Relaxed structures from a DFT study of the aqueous equilibrium [V(OH)(H2O)5]²⁺ ⇌ [V(OH)2(H2O)4]⁺ + H⁺

They can include metastable forms and fragments. Learned potentials proposed many of the starting structures.

A dissolved species (11 H, 6 O and 1 V atoms, charge +2, triplet), relaxed in B3LYP-D4 in a continuum of water:
18
pbc="F F F"
V 0.213 0.088 -0.02
O 0.224 1.582 -1.447
O -0.245 -1.425 1.307
O -0.398 1.48 1.403
O -1.818 -0.109 -0.599
O 0.703 -1.248 -1.548
O 1.972 0.221 0.429
H 0.408 2.492 -1.158
H 0.741 1.435 -2.258
H -0.203 -1.218 2.257
H 0.197 -2.283 1.19
H 0.218 1.687 2.126
H -1.272 1.362 1.813
H -2.434 -0.602 -0.032
H -2.051 -0.322 -1.518
H 0.026 -1.883 -1.836
H 1.527 -1.754 -1.446
H 2.192 0.497 1.335

A dissolved species (11 H, 6 O and 1 V atoms, charge +2, triplet), relaxed in B3LYP-D4 in a continuum of water:
18
pbc="F F F"
V -0.157 -0.127 -0.175
O -0.543 -1.73 1.039
O 1.468 0.126 1.232
O 0.654 1.59 -0.938
O -1.412 1.008 1.042
O 1.15 -1.314 -1.293
O -1.444 -0.412 -1.425
H -2.311 0.01 -1.302
H -2.159 1.472 0.627
H -0.35 -2.627 0.716
H 1.77 1.032 1.41
H 2.104 -1.155 -1.2
H 0.112 2.397 -0.97
H 1.159 1.549 -1.768
H 1.375 -0.304 2.098
H 0.974 -1.395 -2.245
H -0.996 1.647 1.646
H -1.395 -1.768 1.507

A dissolved species (11 H, 6 O and 1 V atoms, charge +2, triplet), relaxed in B3LYP-D4 in a continuum of water:
18
pbc="F F F"
V -0.02 -0.142 0.266
O -1.937 -0.881 0.337
O -0.729 1.668 1.018
O 1.752 0.794 -0.212
O -0.585 0.518 -1.684
O 0.564 -1.948 -0.604
O 0.508 -0.761 1.894
H -2.203 -1.588 -0.275
H -2.685 -0.265 0.409
H -0.587 2.471 0.488
H -0.497 1.9 1.934
H 2.039 1.535 0.349
H 2.537 0.239 -0.362
H 0.008 1.125 -2.156
H -0.887 -0.135 -2.338
H 1.22 -2.484 -0.127
H 0.842 -1.937 -1.536
H 0.658 -0.109 2.6

A dissolved species (11 H, 6 O and 1 V atoms, charge +2, triplet), relaxed in B3LYP-D4 in a continuum of water:
18
pbc="F F F"
V 0.104 -0.192 -0.085
O -1.175 -1.805 0.04
O 1.511 -1.087 -0.814
O 1.037 1.648 0.021
O -1.558 0.877 0.692
O 0.705 -0.555 1.876
O -0.666 0.161 -1.992
H -0.036 0.134 -2.733
H 2.325 -1.16 -0.287
H -1.537 -2.166 -0.787
H 1.611 -0.875 2.027
H -2.397 0.898 0.204
H 1.258 2.1 -0.811
H -1.214 0.952 -2.126
H -0.91 -2.564 0.587
H 1.818 1.728 0.596
H 0.545 0.138 2.538
H -1.423 1.768 1.054

A dissolved species (11 H, 6 O and 1 V atoms, charge +2, triplet), relaxed in B3LYP-D4 in a continuum of water:
18
pbc="F F F"
V 0.142 0.066 -0.169
O 1.76 0.595 -0.812
O 0.76 -0.225 1.779
O 0.567 -1.905 -0.715
O -1.732 -0.606 0.556
O -0.88 0.236 -1.957
O -0.444 1.997 0.345
H 0.148 -2.622 -0.209
H 1.443 -0.896 1.949
H -1.896 -0.642 1.513
H -1.009 2.109 1.129
H -0.612 -0.35 -2.685
H 2.15 1.41 -0.453
H -2.165 -1.384 0.167
H 1.006 0.561 2.297
H -0.991 1.124 -2.339
H 1.506 -2.144 -0.802
H 0.248 2.676 0.408

A dissolved species with 12 outer waters (35 H, 18 O and 1 V atoms, charge +2, triplet), relaxed in B3LYP-D4 in a continuum of water:
54
pbc="F F F"
V -1.328 -0.416 -0.326
O -1.573 -2.208 0.654
O 0.365 -0.218 0.863
O -0.833 1.365 -1.196
O -2.376 0.593 1.194
O -0.219 -1.409 -1.833
O -2.851 -0.616 -1.361
H -3.551 0.043 -1.208
H -3.218 0.978 0.831
H -0.825 -2.862 0.706
H 0.76 0.667 1.059
H 0.762 -1.194 -1.853
H -1.321 2.191 -0.946
H 0.131 1.592 -1.329
H 1.115 -0.873 0.838
H -0.558 -1.176 -2.713
H -1.879 1.37 1.57
H -1.972 -2.128 1.56
O -4.362 1.742 -0.188
H -5.18 2.08 0.206
H -3.788 2.528 -0.336
O 2.369 -0.855 -1.713
H 2.545 -1.318 -0.854
H 2.955 -1.258 -2.371
O -2.255 3.509 -0.368
H -1.87 3.503 0.541
H -2.107 4.396 -0.727
O 1.464 2.246 1.187
H 1.719 2.252 0.23
H 2.282 2.336 1.697
O 2.338 -2.01 0.706
H 1.8 -2.835 0.752
H 3.013 -2.053 1.426
O 0.455 -3.986 0.638
H 0.36 -4.264 -0.311
H 0.387 -4.792 1.172
O -2.785 -1.521 2.958
H -2.73 -0.632 2.542
H -2.209 -1.472 3.737
O -1.076 2.821 1.986
H -0.114 2.711 1.785
H -1.134 3.188 2.881
O 1.772 1.835 -1.452
H 2.118 2.413 -2.175
H 2.124 0.928 -1.605
O 0.118 -4.22 -2.025
H -0.698 -4.669 -2.295
H -0.099 -3.263 -2.042
O 4.221 -2.121 2.702
H 5.067 -1.718 2.449
H 3.952 -1.639 3.5
O 2.66 3.535 -3.409
H 3.624 3.652 -3.425
H 2.435 3.251 -4.31

A dissolved species with 12 outer waters (35 H, 18 O and 1 V atoms, charge +2, triplet), relaxed in B3LYP-D4 in a continuum of water:
54
pbc="F F F"
V -0.185 -0.913 -0.518
O -0.826 -2.766 0.1
O 0.952 -0.863 1.181
O 0.534 0.965 -1.002
O -1.767 -0.072 0.538
O 1.482 -1.809 -1.471
O -1.142 -0.969 -2.122
H -2.11 -0.976 -2.085
H -2.486 0.34 -0.027
H -0.124 -3.472 0.108
H 1.816 -0.356 1.233
H 2.35 -1.348 -1.314
H 0.819 1.587 -0.272
H 1.198 1.024 -1.742
H 0.549 -0.872 2.087
H 1.366 -1.794 -2.451
H -1.496 0.617 1.21
H -1.323 -2.786 0.953
O 2.194 0.967 -3.118
H 1.716 0.283 -3.646
H 2.262 1.755 -3.677
O -3.564 1.038 -1.062
H -4.194 1.632 -0.627
H -2.93 1.629 -1.544
O -2.291 -2.151 2.301
H -2.439 -1.356 1.742
H -3.168 -2.484 2.546
O -0.904 1.597 2.445
H -0.671 0.879 3.073
H -1.559 2.179 2.9
O 1.189 2.54 1.03
H 0.436 2.306 1.634
H 1.157 3.5 0.904
O 3.163 0.583 1.257
H 3.481 0.376 0.349
H 2.667 1.425 1.178
O 3.734 -0.327 -1.288
H 4.587 -0.69 -1.571
H 3.412 0.238 -2.029
O -0.272 -0.836 3.595
H -1.039 -1.416 3.378
H 0.147 -1.207 4.386
O -1.547 2.399 -2.283
H -1.443 3.33 -2.034
H -0.811 1.93 -1.832
O -2.726 3.231 3.672
H -2.483 4.169 3.611
H -3.605 3.18 3.263
O 0.71 -1.141 -4.014
H -0.154 -1.071 -3.527
H 0.542 -1.627 -4.834
O 1.288 -4.357 -0.286
H 1.617 -3.564 -0.761
H 1.891 -4.471 0.465

A dissolved species with 12 outer waters (35 H, 18 O and 1 V atoms, charge +2, triplet), relaxed in B3LYP-D4 in a continuum of water:
54
pbc="F F F"
V -0.507 -0.588 -1.039
O -0.94 -2.333 -0.131
O 1.051 -0.447 0.442
O 0.224 1.18 -1.703
O -1.806 0.408 0.286
O 0.8 -1.649 -2.283
O -1.799 -0.667 -2.381
H -2.554 -0.06 -2.279
H -2.571 0.793 -0.216
H -0.219 -3.037 -0.073
H 1.362 0.469 0.665
H 1.76 -1.506 -2.108
H -0.294 2.019 -1.571
H 1.195 1.394 -1.732
H 0.849 -0.87 1.32
H 0.62 -1.494 -3.242
H -1.379 1.191 0.743
H -1.432 -2.298 0.724
O 3.208 -1.032 -1.189
H 2.643 -0.982 -0.386
H 3.961 -1.601 -0.967
O 2.861 1.651 -1.614
H 3.34 2.111 -2.32
H 3.214 0.731 -1.578
O 1.622 -4 2.616
H 1.243 -3.107 2.795
H 2.566 -3.924 2.825
O -0.693 2.591 1.311
H -0.936 2.921 2.209
H 0.286 2.499 1.283
O -1.347 3.301 -1.21
H -1.169 3.279 -0.237
H -1.133 4.197 -1.513
O 0.452 -1.521 2.844
H 0.667 -0.948 3.595
H -0.533 -1.552 2.795
O -0.379 -1.013 -4.648
H -1.078 -0.862 -3.96
H -0.697 -1.758 -5.18
O 0.96 -4.133 -0.012
H 1.698 -3.806 -0.55
H 1.292 -4.124 0.923
O -3.491 1.578 -1.454
H -4.37 1.928 -1.245
H -2.887 2.355 -1.484
O -2.176 -1.573 2.157
H -2.296 -0.748 1.635
H -3.033 -1.789 2.556
O 1.993 2.056 0.957
H 2.446 2.132 0.087
H 2.684 2.132 1.632
O -1.402 3.506 3.798
H -2.09 4.189 3.757
H -1.785 2.809 4.354
